Relaxed point defects in Sc2Pd3Ga (P-3m1)

Each is one defect in a periodic cell, named by the atoms that it adds and removes. Nearby atoms may have rearranged, and its site needn't be the most stable one. Unless it was free, the lattice is the bulk crystal's, which may come from another functional.

One Sc vacancy (Ga14Pd42Sc27), relaxed in r2SCAN:
83
Lattice="-2.2742 3.939 11.1043 2.2742 11.8171 0 -6.8226 3.939 -11.1043" pbc="T T T"
Pd -4.542 12.996 -10.209
Sc -6.864 6.384 -9.173
Sc -4.568 10.49 -9.086
Pd -4.617 7.84 -8.289
Pd -4.553 15.778 -7.899
Ga -4.546 5.278 -7.395
Ga -4.552 13.122 -7.421
Ga -6.818 9.133 -7.344
Pd -6.851 6.523 -6.358
Pd -4.513 10.425 -6.381
Pd -2.28 14.437 -6.403
Sc -6.803 11.768 -5.618
Sc -2.224 11.791 -5.588
Sc -4.541 7.844 -5.503
Sc -4.528 15.706 -5.313
Pd -2.19 9.147 -4.787
Pd -4.505 13.004 -4.757
Pd -4.447 5.201 -4.732
Pd -6.795 9.19 -4.618
Ga -6.768 6.546 -3.706
Ga -2.247 6.551 -3.728
Ga -4.528 10.497 -3.715
Ga -2.231 14.417 -3.719
Pd -2.28 3.83 -2.768
Pd -6.847 11.749 -2.824
Pd -2.222 11.88 -2.806
Pd -4.787 7.997 -2.733
Pd -4.776 15.915 -2.655
Sc -2.343 9.171 -2.059
Sc -4.561 13.179 -2.051
Sc -4.555 5.247 -2.031
Sc -7.229 9.019 -1.865
Sc 0.323 12.944 -1.874
Pd -2.29 6.567 -1.052
Pd -4.67 10.499 -1.074
Pd -2.184 14.387 -1.078
Pd -6.837 14.574 -1.084
Pd -6.707 6.523 -0.881
Pd -0.196 10.425 -0.931
Sc -2.352 3.999 0.048
Sc -0.024 7.832 -0.014
Sc -4.518 7.926 0.01
Sc -2.351 11.829 -0.031
Sc -6.826 11.907 -0.029
Sc -4.514 15.73 0.011
Pd 2.237 11.849 0.088
Pd -6.74 9.327 0.908
Pd -0.158 13.234 0.926
Pd -2.215 9.233 1.023
Pd -4.553 13.153 1.02
Pd -0.042 5.186 1.08
Pd -4.64 5.348 1.081
Sc -7.036 6.726 1.893
Sc 0.201 10.644 1.86
Sc -4.534 10.541 2.006
Sc -2.283 6.575 2.063
Sc -2.3 14.489 2.052
Pd 0.015 8.005 2.735
Pd -4.613 7.91 2.781
Pd -2.189 11.817 2.781
Pd -4.596 15.895 2.785
Pd -2.267 3.923 2.974
Ga -4.57 5.269 3.75
Ga -2.245 9.204 3.68
Ga -4.524 13.122 3.699
Ga 0 13.133 3.771
Pd -4.535 10.464 4.724
Pd 0.055 10.495 4.681
Pd -2.246 6.403 4.774
Pd -2.162 14.434 4.756
Sc -4.505 7.819 5.533
Sc -2.223 11.778 5.54
Sc -2.24 3.893 5.847
Pd -2.22 9.127 6.317
Pd -4.54 5.22 6.472
Pd 0.004 13.081 6.548
Ga -2.286 6.605 7.418
Ga -0.017 10.434 7.366
Ga -2.337 14.428 7.404
Pd -2.19 11.912 8.306
Sc -2.286 9.229 9.072
Sc -0.038 13.628 9.255
Pd -2.32 6.756 10.231

One interstitial H atom (Ga6HPd18Sc12), relaxed in r2SCAN with the lattice free:
37
Lattice="6.8276 -3.9422 0.0032 -6.8274 11.8262 -0.0002 -6.8185 3.9477 11.133" pbc="T T T"
Sc -0.005 0.025 0.007
H -1.128 1.971 0.007
Sc -2.251 3.916 0.007
Sc -4.542 7.884 0.007
Pd 2.297 1.289 0.952
Pd -0.005 5.277 0.952
Pd -2.365 9.14 1.179
Sc 0.02 2.633 1.981
Sc -2.275 6.521 2.028
Sc -4.589 10.528 2.028
Pd -0.026 0.017 2.837
Pd -2.269 3.902 2.837
Pd -4.56 7.873 2.827
Ga -4.546 5.251 3.714
Ga -6.823 9.197 3.714
Ga -9.112 13.129 3.784
Pd 0.03 2.639 4.699
Pd 2.276 -1.299 4.756
Pd -2.258 6.553 4.756
Sc 0.009 0.012 5.575
Sc -2.256 3.935 5.575
Sc -4.537 7.886 5.575
Pd -4.523 5.246 6.394
Pd -6.817 9.219 6.394
Pd -9.104 13.134 6.451
Ga -4.529 2.638 7.433
Ga -6.79 6.586 7.362
Ga -9.078 10.518 7.433
Pd 0.022 0.044 8.313
Pd -2.221 3.929 8.313
Pd -4.515 7.899 8.322
Sc -4.486 5.245 9.122
Sc -6.799 9.252 9.122
Sc -9.094 13.139 9.169
Pd -6.709 6.632 9.971
Pd -4.544 2.657 10.198
Pd -9.069 10.496 10.198

One interstitial C atom (CGa16Pd48Sc32), relaxed in r2SCAN with the lattice free:
97
Lattice="4.6866 7.9565 -0.0103 4.5473 -7.8761 0 0.1691 15.8498 -21.9949" pbc="T T T"
Pd 4.748 13.287 -21.084
Pd 2.519 17.148 -21.084
Pd 4.811 21.148 -21.057
Pd 6.798 17.044 -20.774
Sc 4.624 10.538 -20.12
Sc 2.436 14.526 -20.037
Sc 7.07 14.507 -19.888
Sc 4.736 18.549 -19.888
Pd 6.833 11.814 -19.318
Pd 4.677 7.882 -19.169
Pd 2.349 11.913 -19.169
Pd 4.69 15.827 -19.241
Ga 4.766 13.237 -18.395
Ga 2.485 17.188 -18.395
Ga 0.233 13.254 -18.312
Ga 2.546 9.339 -18.246
Pd 5.026 10.771 -17.263
Pd 2.786 14.728 -17.282
Pd 7.465 14.799 -17.172
Pd 5.186 18.745 -17.172
Sc 7.32 12.095 -16.602
Sc 5.01 8.136 -16.45
Sc 2.736 12.074 -16.45
Sc 5.057 16.039 -16.544
Pd 7.33 9.483 -15.754
Pd 5.063 13.41 -15.754
Pd 4.951 5.477 -15.668
Pd 2.684 9.419 -15.641
Ga 2.551 14.592 -14.652
Ga 2.455 6.661 -14.592
Ga 0.182 10.599 -14.592
Ga 4.831 10.658 -14.648
Pd 7.037 11.932 -13.825
Pd 4.743 15.858 -13.792
Pd 4.655 7.939 -13.745
Pd 2.388 11.865 -13.745
Sc 4.677 5.319 -12.98
Sc 2.392 9.25 -12.962
Sc 7.022 9.303 -13.026
Sc 4.753 13.233 -13.026
Pd 6.996 6.657 -11.976
Pd 4.718 10.593 -11.966
Pd 4.644 2.672 -11.904
Pd 2.368 6.614 -11.904
Sc 2.371 3.987 -11.01
Sc 4.71 7.957 -11.005
Sc 2.431 11.904 -11.005
Sc 4.771 15.874 -11
Pd 7.045 9.314 -10.107
Pd 4.774 13.248 -10.107
Pd 4.694 5.328 -10.035
Pd 2.424 9.268 -10.045
Sc 4.667 2.682 -8.984
Sc 2.389 6.628 -8.984
Sc 7.012 6.667 -9.03
Sc 4.75 10.611 -9.049
Pd 7.034 4.047 -8.265
Pd 4.754 7.996 -8.265
Pd 4.652 0.053 -8.185
Pd 2.398 4.003 -8.219
Ga 6.858 1.327 -7.362
Ga 4.591 5.269 -7.358
Ga 9.234 5.324 -7.418
Ga 6.96 9.262 -7.418
Pd 4.458 10.443 -6.369
Pd 4.359 2.502 -6.256
Pd 2.079 6.451 -6.256
Pd 6.738 6.508 -6.342
Sc 6.68 3.849 -5.56
Sc 4.406 7.787 -5.56
Sc 2.085 3.822 -5.466
Sc 4.37 -0.11 -5.408
Pd 4.224 -2.813 -4.839
Pd 1.955 1.116 -4.839
Pd 6.663 1.214 -4.747
Pd 4.356 5.133 -4.728
Ga 9.143 2.647 -3.765
Ga 6.909 6.607 -3.699
Ga 6.923 -1.252 -3.615
Ga 4.657 2.673 -3.615
Pd 2.452 4.034 -2.769
Pd 7.012 4.103 -2.841
Pd 4.792 7.949 -2.841
Pd 4.856 0.171 -2.692
Sc 4.619 -2.522 -2.123
Sc 2.406 1.312 -2.123
Sc 4.706 5.335 -1.974
Sc 7.066 1.447 -1.89
Pd 4.892 -5.059 -1.237
Pd 2.331 -1.287 -0.954
Pd 6.941 -1.302 -0.927
Pd 4.623 2.714 -0.927
Sc 4.518 -7.819 -0.003
C 3.417 -5.911 -0.003
Sc 2.315 -4.002 -0.003
Sc 4.6 0.023 -0.003
Sc 2.373 3.988 -0.012

One interstitial O atom (Ga16OPd48Sc32), relaxed in r2SCAN with the lattice free:
97
Lattice="4.7464 7.9686 -0.028 4.5278 -7.8424 0 0.2907 15.8525 -21.9582" pbc="T T T"
Sc 4.876 15.879 -21.966
Pd 4.851 13.254 -21.08
Pd 2.591 17.169 -21.08
Pd 5.008 21.183 -21.071
Pd 6.885 17.039 -20.707
Sc 4.718 10.559 -20.091
Sc 2.539 14.529 -19.991
Sc 7.201 14.509 -19.835
Sc 4.853 18.577 -19.835
Pd 6.899 11.818 -19.327
Pd 4.724 7.922 -19.198
Pd 2.437 11.883 -19.198
Pd 4.792 15.83 -19.241
Ga 4.876 13.259 -18.381
Ga 2.607 17.188 -18.381
Ga 0.362 13.273 -18.273
Ga 2.678 9.381 -18.195
Pd 5.147 10.807 -17.251
Pd 2.976 14.782 -17.224
Pd 7.659 14.863 -17.134
Pd 5.388 18.796 -17.134
Sc 7.468 12.147 -16.638
Sc 5.244 16.091 -16.527
Sc 5.149 8.178 -16.44
Sc 2.871 12.123 -16.44
Pd 7.467 9.552 -15.748
Pd 5.22 13.444 -15.748
Pd 5.04 5.517 -15.624
Pd 2.818 9.462 -15.61
Ga 2.527 6.683 -14.558
Ga 0.266 10.599 -14.558
Ga 4.951 10.694 -14.639
Ga 2.657 14.598 -14.621
Pd 7.162 11.97 -13.839
Pd 4.851 15.864 -13.779
Pd 4.743 7.966 -13.74
Pd 2.485 11.878 -13.74
Sc 4.746 5.347 -12.956
Sc 7.12 9.343 -13.027
Sc 4.865 13.248 -13.027
Sc 2.462 9.257 -12.946
Pd 7.075 6.692 -11.962
Pd 4.81 10.612 -11.962
Pd 4.702 2.704 -11.878
Pd 2.435 6.631 -11.878
Sc 2.425 4.007 -10.995
Sc 4.788 7.987 -10.996
Sc 9.416 8.043 -10.996
Sc 2.526 11.906 -10.996
Pd 7.139 9.347 -10.113
Pd 4.879 13.262 -10.113
Pd 4.767 5.359 -10.029
Pd 2.504 9.281 -10.029
Sc 4.721 2.708 -8.964
Sc 2.448 6.645 -8.964
Sc 7.095 6.703 -9.035
Sc 4.852 10.636 -9.045
Pd 7.098 4.085 -8.252
Pd 4.829 8.015 -8.252
Pd 4.679 0.08 -8.152
Pd 2.462 4.029 -8.212
Ga 6.89 1.357 -7.352
Ga 4.657 5.295 -7.37
Ga 7.048 9.294 -7.433
Ga 4.787 13.21 -7.433
Pd 6.802 6.534 -6.367
Pd 4.496 10.431 -6.381
Pd 4.374 2.499 -6.243
Pd 2.094 6.449 -6.243
Sc 6.692 3.873 -5.551
Sc 4.442 7.77 -5.551
Sc 2.07 3.802 -5.464
Sc 4.373 -0.096 -5.354
Pd 4.183 -2.813 -4.857
Pd 1.925 1.097 -4.857
Pd 4.338 5.111 -4.767
Pd 6.694 1.244 -4.74
Ga 9.164 2.669 -3.796
Ga 6.951 6.62 -3.719
Ga 6.965 -1.209 -3.61
Ga 4.706 2.705 -3.61
Pd 2.522 4.063 -2.751
Pd 7.118 4.129 -2.793
Pd 4.877 8.01 -2.793
Pd 4.943 0.232 -2.664
Sc 4.64 -2.459 -2.157
Sc 2.461 1.316 -2.157
Sc 4.775 5.364 -2.001
Sc 7.123 1.492 -1.901
Pd 4.956 -4.988 -1.284
Pd 2.306 -1.29 -0.92
Pd 6.99 -1.204 -0.911
Pd 4.723 2.724 -0.911
Sc 4.489 -7.767 -0.003
O 3.402 -5.885 -0.003
Sc 2.316 -4.004 -0.003
Sc 2.438 4.014 -0.025

One interstitial Zn atom (Ga16Pd48Sc32Zn), relaxed in r2SCAN with the lattice free:
97
Lattice="4.5013 7.7995 -0.0004 4.9268 -8.0421 0.0882 -0.6538 15.9724 -21.933" pbc="T T T"
Sc 6.04 19.919 -21.884
Sc 4.229 8.178 -21.804
Sc 6.297 11.761 -21.804
Pd 1.921 17.097 -21.725
Pd 4.006 13.327 -21.055
Pd 6.229 17.179 -21.055
Pd 3.747 21.243 -21.082
Sc 6.359 14.537 -19.999
Sc 1.562 14.804 -19.87
Sc 3.727 18.556 -19.871
Sc 3.589 10.936 -19.79
Zn 5.859 9.626 -19.526
Pd 4.089 15.846 -19.207
Pd 3.892 8.087 -18.988
Pd 6.208 12.099 -18.988
Pd 1.344 12.232 -18.922
Ga 8.599 13.244 -18.354
Ga 4.071 13.373 -18.309
Ga 6.221 17.1 -18.309
Ga 2.245 16.911 -17.789
Pd 4.715 10.287 -17.222
Pd 6.554 14.424 -17.237
Pd 2.152 14.425 -17.043
Pd 4.351 18.235 -17.044
Sc 4.632 7.618 -16.384
Sc 2.341 11.657 -16.392
Sc 6.985 11.693 -16.384
Sc 4.36 15.69 -16.11
Pd 4.963 4.945 -15.797
Pd 2.438 9.017 -15.793
Pd 4.675 12.894 -15.793
Pd 6.81 9.077 -15.285
Ga 2.06 6.62 -14.559
Ga 4.386 10.476 -14.596
Ga 4.413 2.66 -14.386
Ga 6.666 6.564 -14.386
Pd 1.662 12.049 -13.669
Pd 4.185 8.015 -13.645
Pd 6.417 11.883 -13.645
Pd 3.844 15.988 -13.501
Sc 1.849 9.351 -13.086
Sc 4.092 13.237 -13.086
Sc 4.313 5.32 -12.985
Sc 6.519 9.246 -12.693
Pd 1.87 6.73 -11.911
Pd 4.144 10.616 -11.872
Pd 4.38 2.7 -11.726
Pd 6.615 6.573 -11.726
Sc 6.759 3.908 -10.898
Sc 4.228 7.905 -10.916
Sc 6.533 11.9 -10.916
Sc 9.031 7.796 -10.81
Pd 1.94 9.311 -10.051
Pd 4.172 13.178 -10.051
Pd 4.404 5.268 -9.975
Pd 6.623 9.186 -9.935
Sc 4.261 10.549 -8.966
Sc 4.454 2.651 -8.896
Sc 6.695 6.534 -8.896
Sc 1.964 6.676 -8.927
Pd 2.066 4.04 -8.157
Pd 4.298 7.906 -8.157
Pd 4.485 0.022 -8.086
Pd 6.806 3.881 -8.14
Ga 6.721 9.129 -7.373
Ga 2.077 9.231 -7.409
Ga 4.31 13.099 -7.41
Ga 4.571 5.172 -7.332
Pd 4.948 2.389 -6.261
Pd 7.169 6.237 -6.262
Pd 2.523 6.353 -6.264
Pd 4.672 10.312 -6.285
Sc 5.114 -0.341 -5.396
Sc 7.256 3.622 -5.39
Sc 2.56 3.684 -5.395
Sc 4.853 7.657 -5.395
Pd 2.861 0.96 -4.955
Pd 5.237 -3.009 -4.798
Pd 7.486 0.888 -4.798
Pd 4.966 4.944 -4.804
Ga 2.414 -1.414 -3.66
Ga 4.692 2.534 -3.66
Ga 2.228 6.524 -3.664
Ga 9.205 2.497 -3.513
Pd 4.429 0.055 -2.724
Pd 6.725 3.929 -2.679
Pd 1.955 4.074 -2.679
Pd 4.213 7.986 -2.68
Sc 2.13 1.381 -2.376
Sc 4.636 -2.642 -2.052
Sc 6.868 1.225 -2.052
Sc 4.413 5.263 -2.048
Pd 2.251 -1.338 -1.05
Pd 4.545 2.638 -1.05
Pd 7.08 -1.475 -0.88
Pd 4.482 -5.174 -0.847
Sc 4.745 -0.127 -0.056

One interstitial N atom (Ga16NPd48Sc32), relaxed in r2SCAN with the lattice free:
97
Lattice="4.5365 7.8577 0 4.7071 -7.9559 0.0163 -0.2134 15.8382 -21.9804" pbc="T T T"
Pd 4.42 13.149 -21.088
Pd 6.692 17.084 -21.088
Pd 2.072 17.128 -21.027
Pd 4.343 21.055 -21.023
Sc 4.445 10.52 -20.024
Sc 6.73 14.439 -20.012
Sc 2.116 14.492 -19.968
Sc 4.377 18.408 -19.968
Pd 4.454 7.903 -19.237
Pd 6.716 11.82 -19.237
Pd 2.104 11.871 -19.209
Pd 4.408 15.779 -19.155
Ga 2.242 9.174 -18.399
Ga -0.089 13.137 -18.352
Ga 4.508 13.1 -18.399
Ga 2.2 17.054 -18.343
Pd 4.759 10.338 -17.353
Pd 6.997 14.285 -17.337
Pd 2.439 14.31 -17.241
Pd 4.695 18.219 -17.241
Sc 4.808 7.68 -16.536
Sc 7.085 11.625 -16.536
Sc 2.444 11.675 -16.456
Sc 4.682 15.621 -16.362
Pd 2.58 8.97 -15.838
Pd 4.854 12.909 -15.838
Pd 4.88 5.03 -15.712
Pd 7.074 9.001 -15.704
Ga 4.623 10.417 -14.753
Ga 2.318 6.509 -14.688
Ga 4.556 2.591 -14.588
Ga 6.83 6.53 -14.588
Pd 4.415 7.876 -13.796
Pd 6.719 11.867 -13.796
Pd 2.046 11.905 -13.749
Pd 4.153 15.926 -13.664
Sc 2.094 9.168 -13.133
Sc 4.44 13.231 -13.133
Sc 4.497 5.251 -12.951
Sc 6.669 9.236 -12.837
Pd 4.141 10.695 -12.247
Pd 4.565 2.621 -11.894
Pd 6.809 6.507 -11.894
Pd 2.212 6.571 -11.929
Sc 6.829 3.905 -10.995
Sc -0.063 7.884 -10.999
Sc 4.573 7.955 -10.997
N 5.651 9.823 -10.997
Sc 6.73 11.691 -10.997
Pd 4.554 5.218 -10.064
Pd 2.2 9.168 -10.099
Pd 4.493 13.139 -10.099
Pd 7.161 8.951 -9.746
Sc 4.634 10.411 -9.156
Sc 2.269 6.538 -9.042
Sc 4.671 2.62 -8.86
Sc 6.863 6.416 -8.86
Pd 7.149 3.72 -8.33
Pd 4.72 -0.116 -8.244
Pd 2.35 3.912 -8.197
Pd 4.583 7.78 -8.197
Ga 2.21 9.198 -7.405
Ga 4.472 13.116 -7.405
Ga 4.447 5.28 -7.305
Ga 6.679 9.23 -7.24
Pd 1.886 6.759 -6.281
Pd 4.228 10.645 -6.289
Pd 4.186 2.819 -6.155
Pd 6.448 6.737 -6.155
Sc 6.62 4.026 -5.631
Sc 4.322 0.114 -5.537
Sc 1.957 4.108 -5.457
Sc 4.217 8.022 -5.457
Pd 4.327 -2.522 -4.752
Pd 6.607 1.427 -4.753
Pd 4.305 5.362 -4.656
Pd 2.006 1.451 -4.64
Ga 9.102 2.592 -3.65
Ga 6.855 -1.348 -3.641
Ga 4.524 2.615 -3.594
Ga 6.794 6.546 -3.594
Pd 4.661 -0.082 -2.784
Pd 2.312 3.886 -2.756
Pd 6.894 3.867 -2.838
Pd 4.586 7.826 -2.756
Sc 4.649 -2.703 -2.025
Sc 6.925 1.239 -2.025
Sc 2.321 1.269 -1.969
Sc 4.573 5.208 -1.981
Pd 4.694 -5.339 -0.966
Pd 6.959 -1.408 -0.97
Pd 2.345 -1.36 -0.905
Pd 4.61 2.563 -0.905
Sc 4.632 -0.065 0.007
Sc 2.271 3.919 -0.014
Sc 6.884 3.873 -0.019
Sc 4.538 7.845 -0.014

One interstitial He atom (Ga16HePd48Sc32), relaxed in r2SCAN with the lattice free:
97
Lattice="9.3614 0.182 -0.0233 4.523 -7.8359 0.001 13.9412 -7.6179 -21.8094" pbc="T T T"
Pd 25.471 -14.026 -20.973
Pd 23.152 -10.139 -20.97
Pd 20.746 -14.144 -20.94
Pd 18.481 -10.222 -20.939
Sc 18.468 -12.845 -19.804
Sc 23.105 -12.727 -19.782
Sc 16.175 -8.94 -19.828
Sc 20.884 -8.892 -19.788
Pd 16.029 -11.544 -19.173
Pd 13.837 -7.768 -19.176
Pd 18.407 -7.656 -19.174
Pd 20.718 -11.547 -19.11
Ga 20.651 -6.365 -18.42
Ga 20.821 -14.095 -18.267
Ga 18.563 -10.182 -18.267
Ga 13.962 -10.22 -18.242
He 17.742 -13.257 -17.984
Pd 16.675 -8.659 -17.08
Pd 23.815 -12.417 -17.028
Pd 21.504 -8.438 -17.029
Pd 19.339 -12.346 -16.761
Sc 18.942 -7.345 -16.453
Sc 14.356 -7.327 -16.355
Sc 16.677 -11.331 -16.345
Sc 21.473 -11.117 -16.344
Pd 14.388 -9.98 -15.616
Pd 18.953 -9.87 -15.588
Pd 16.757 -6.086 -15.582
Pd 11.877 -6.207 -15.488
Ga 11.651 -8.923 -14.455
Ga 16.417 -8.811 -14.497
Ga 9.41 -5.049 -14.455
Ga 13.959 -5.008 -14.393
Pd 16.124 -11.57 -13.66
Pd 20.744 -11.536 -13.722
Pd 13.888 -7.684 -13.663
Pd 18.644 -7.526 -13.694
Sc 13.82 -10.31 -12.937
Sc 18.539 -10.188 -12.92
Sc 16.287 -6.284 -12.916
Sc 11.623 -6.357 -12.842
Pd 16.198 -8.939 -11.854
Pd 11.539 -9.004 -11.803
Pd 9.289 -5.104 -11.803
Pd 13.977 -4.996 -11.773
Sc 11.505 -11.646 -10.92
Sc 16.18 -11.544 -10.904
Sc 9.234 -7.735 -10.896
Sc 13.932 -7.649 -10.905
Pd 13.866 -10.283 -10.02
Pd 18.571 -10.179 -10.023
Pd 11.652 -6.338 -9.975
Pd 16.31 -6.259 -10.024
Sc 11.565 -8.997 -8.913
Sc 16.244 -8.91 -8.934
Sc 9.305 -5.084 -8.914
Sc 13.995 -4.985 -8.908
Pd 9.282 -7.707 -8.142
Pd 13.965 -7.613 -8.149
Pd 7.029 -3.783 -8.148
Pd 11.702 -3.697 -8.149
Ga 11.509 -6.419 -7.352
Ga 16.198 -6.332 -7.377
Ga 9.251 -2.501 -7.37
Ga 13.928 -2.403 -7.377
Pd 15.827 -9.152 -6.253
Pd 11.142 -9.246 -6.233
Pd 8.881 -5.326 -6.234
Pd 13.56 -5.237 -6.234
Sc 8.798 -7.985 -5.418
Sc 13.48 -7.899 -5.432
Sc 6.536 -4.069 -5.431
Sc 11.216 -3.974 -5.43
Pd 6.38 -6.771 -4.821
Pd 11.054 -6.684 -4.833
Pd 4.12 -2.851 -4.82
Pd 8.794 -2.765 -4.832
Ga 9.201 -5.143 -3.607
Ga 13.897 -5.041 -3.61
Ga 6.937 -1.223 -3.608
Ga 11.61 -1.138 -3.628
Pd 9.35 -7.667 -2.698
Pd 14.03 -7.575 -2.725
Pd 7.074 -3.758 -2.706
Pd 11.769 -3.658 -2.724
Sc 6.937 -6.452 -2.081
Sc 11.621 -6.355 -2.11
Sc 4.672 -2.528 -2.079
Sc 9.348 -2.443 -2.098
Pd 4.627 -5.169 -0.917
Pd 9.308 -5.072 -0.942
Pd 2.384 -1.241 -0.949
Pd 7.051 -1.165 -0.944
Sc 11.605 -3.75 -0.05
Sc 9.346 0.167 -0.053
Sc 9.213 -7.744 -0.024
Sc 6.918 -3.848 -0.021

One interstitial B atom (BGa16Pd48Sc32), relaxed in r2SCAN with the lattice free:
97
Lattice="9.0088 0.0236 0.0213 4.4842 -8.2007 -0.0704 13.4408 -8.4095 -21.8796" pbc="T T T"
Sc 15.774 -12.675 -21.79
Sc 22.462 -8.645 -21.841
Pd 18.088 -11.165 -21.222
Pd 24.538 -15.359 -21.088
Pd 20.129 -15.453 -21.034
Pd 22.387 -11.266 -21.033
Sc 17.856 -14.352 -19.953
Sc 22.263 -13.881 -20.011
Sc 20.138 -9.822 -19.942
Sc 15.774 -10.113 -19.756
B 17.388 -12.047 -19.394
Pd 19.845 -12.427 -19.178
Pd 17.781 -8.211 -19.076
Pd 13.49 -8.82 -19.024
Pd 15.492 -12.969 -18.936
Ga 22.325 -11.333 -18.359
Ga 20.127 -15.055 -18.296
Ga 20.101 -7.242 -18.318
Ga 17.954 -10.589 -17.972
Pd 22.372 -13.804 -17.287
Pd 17.931 -13.279 -17.328
Pd 20.227 -9.587 -17.2
Pd 15.79 -9.204 -17.084
Sc 15.59 -11.928 -16.466
Sc 20.305 -12.252 -16.394
Sc 13.378 -7.822 -16.45
Sc 18.116 -8.141 -16.171
Pd 13.484 -10.417 -15.85
Pd 11.233 -6.32 -15.865
Pd 15.723 -6.645 -15.608
Pd 17.996 -10.872 -15.466
Ga 18.003 -13.688 -14.678
Ga 11.26 -9.845 -14.513
Ga 15.783 -9.682 -14.511
Ga 9.005 -5.65 -14.536
Pd 15.77 -12.626 -13.732
Pd 20.259 -12.639 -13.672
Pd 13.566 -8.488 -13.706
Pd 18.041 -8.634 -13.529
Sc 13.521 -11.164 -13.079
Sc 11.273 -7.096 -13.11
Sc 15.789 -7.078 -12.924
Sc 18.002 -11.221 -12.829
Pd 9.037 -5.751 -11.874
Pd 13.505 -5.752 -11.88
Pd 11.27 -9.852 -11.835
Pd 15.756 -9.807 -11.823
Sc 13.483 -8.411 -10.977
Sc 9.029 -8.399 -10.908
Sc 6.798 -4.333 -10.916
Sc 11.232 -4.329 -10.927
Pd 13.502 -11.106 -10.064
Pd 17.98 -11.113 -10
Pd 11.268 -7.002 -10.042
Pd 15.744 -7.005 -10.014
Sc 11.249 -9.78 -8.958
Sc 15.732 -9.735 -8.966
Sc 13.496 -5.638 -8.96
Sc 9.008 -5.676 -8.931
Pd 8.99 -8.434 -8.182
Pd 13.476 -8.37 -8.194
Pd 6.75 -4.337 -8.174
Pd 11.238 -4.272 -8.148
Ga 13.498 -10.951 -7.399
Ga 17.976 -10.994 -7.396
Ga 11.253 -6.852 -7.374
Ga 15.736 -6.89 -7.378
Pd 15.739 -9.291 -6.297
Pd 11.261 -9.239 -6.295
Pd 13.498 -5.205 -6.277
Pd 9.028 -5.133 -6.263
Sc 8.982 -7.841 -5.47
Sc 6.727 -3.75 -5.452
Sc 13.521 -7.895 -5.435
Sc 11.285 -3.789 -5.372
Pd 6.755 -6.346 -4.888
Pd 4.498 -2.24 -4.852
Pd 11.25 -6.403 -4.819
Pd 9.002 -2.315 -4.783
Ga 13.498 -5.576 -3.615
Ga 9.012 -5.483 -3.65
Ga 6.76 -1.408 -3.615
Ga 11.236 -1.43 -3.575
Pd 8.962 -8.534 -2.771
Pd 13.475 -8.51 -2.722
Pd 6.758 -4.424 -2.738
Pd 11.275 -4.416 -2.635
Sc 4.506 -2.957 -2.154
Sc 6.737 -7.052 -2.148
Sc 11.204 -7.044 -2.087
Sc 9.004 -2.94 -2.036
Pd 4.462 -5.838 -0.987
Pd 8.992 -5.595 -0.97
Pd 6.727 -1.54 -0.977
Pd 2.261 -1.643 -0.922
Sc 6.66 -4.309 -0.072
Sc 4.423 -0.123 -0.005

One interstitial Li atom (Ga16LiPd48Sc32), relaxed in r2SCAN with the lattice free:
97
Lattice="-4.5164 -8.2102 -0.0129 -9.0329 -0.0001 0 -13.5494 -8.2334 -21.8568" pbc="T T T"
Pd -24.837 -15.074 -20.99
Pd -20.324 -15.074 -20.99
Pd -22.581 -10.98 -20.993
Pd -18.064 -10.967 -20.993
Sc -18.064 -13.695 -20.021
Sc -22.581 -13.726 -19.902
Sc -20.32 -9.573 -19.864
Sc -15.808 -9.573 -19.864
Pd -20.338 -12.363 -19.19
Pd -15.79 -12.363 -19.19
Pd -18.064 -8.271 -19.067
Pd -13.548 -8.183 -19.084
Ga -13.548 -10.8 -18.367
Ga -20.305 -14.914 -18.32
Ga -15.823 -14.914 -18.32
Ga -18.064 -10.909 -18.343
Pd -18.064 -13.4 -17.456
Pd -22.581 -13.208 -17.203
Pd -20.336 -9.055 -17.18
Pd -15.792 -9.055 -17.18
Sc -20.381 -11.783 -16.522
Sc -15.747 -11.783 -16.522
Sc -18.064 -7.593 -16.37
Sc -13.548 -7.775 -16.329
Pd -18.064 -10.138 -15.891
Pd -13.548 -10.381 -15.794
Pd -15.71 -6.13 -15.755
Pd -11.386 -6.13 -15.755
Li -18.064 -12.366 -15.259
Ga -13.548 -13.632 -14.539
Ga -20.301 -9.696 -14.501
Ga -15.827 -9.696 -14.501
Ga -13.548 -6.071 -14.094
Pd -20.248 -12.517 -13.647
Pd -15.88 -12.517 -13.647
Pd -13.548 -8.568 -13.606
Pd -18.064 -8.433 -13.62
Sc -13.548 -11.122 -13.001
Sc -15.895 -6.986 -12.973
Sc -11.201 -6.986 -12.973
Sc -18.064 -11.02 -12.888
Pd -15.782 -9.715 -11.829
Pd -11.314 -9.715 -11.829
Pd -9.031 -5.597 -11.836
Pd -13.548 -5.478 -11.622
Sc -13.548 -8.205 -10.955
Sc -18.064 -8.263 -10.904
Sc -11.253 -4.151 -10.912
Sc -6.809 -4.151 -10.912
Pd -18.064 -10.914 -10.009
Pd -13.548 -10.877 -10.029
Pd -15.821 -6.797 -10
Pd -11.274 -6.797 -10
Sc -15.791 -9.549 -8.877
Sc -11.304 -9.549 -8.877
Sc -9.031 -5.458 -8.841
Sc -13.548 -5.432 -8.798
Pd -13.548 -8.069 -8.261
Pd -9.031 -8.102 -8.233
Pd -11.28 -3.95 -8.241
Pd -6.783 -3.95 -8.241
Ga -9.031 -2.815 -7.35
Ga -15.805 -6.948 -7.336
Ga -11.29 -6.948 -7.336
Ga -13.548 -2.791 -7.342
Pd -15.808 -10.204 -6.123
Pd -11.287 -10.204 -6.123
Pd -13.548 -6.134 -6.101
Pd -9.031 -6.114 -6.121
Sc -13.548 -8.726 -5.526
Sc -9.031 -8.712 -5.503
Sc -11.294 -4.61 -5.541
Sc -6.768 -4.61 -5.541
Pd -11.288 -7.306 -4.703
Pd -6.774 -7.306 -4.703
Pd -9.031 -3.218 -4.724
Pd -4.515 -3.201 -4.711
Ga -13.548 -5.575 -3.601
Ga -9.031 -5.579 -3.59
Ga -11.289 -1.465 -3.575
Ga -6.773 -1.465 -3.575
Pd -13.548 -8.153 -2.803
Pd -9.031 -8.148 -2.79
Pd -11.291 -4.044 -2.822
Pd -6.771 -4.044 -2.822
Sc -11.291 -6.819 -2.028
Sc -6.771 -6.819 -2.028
Sc -9.031 -2.708 -2.043
Sc -4.515 -2.699 -2.034
Pd -4.515 -5.416 -0.996
Pd -9.031 -5.46 -0.947
Pd -6.774 -1.322 -0.918
Pd -2.255 -1.322 -0.918
Sc -11.277 -4.074 -0.067
Sc -6.785 -4.074 -0.067
Sc -13.548 -8.207 -0.039
Sc -9.031 -8.198 -0.021
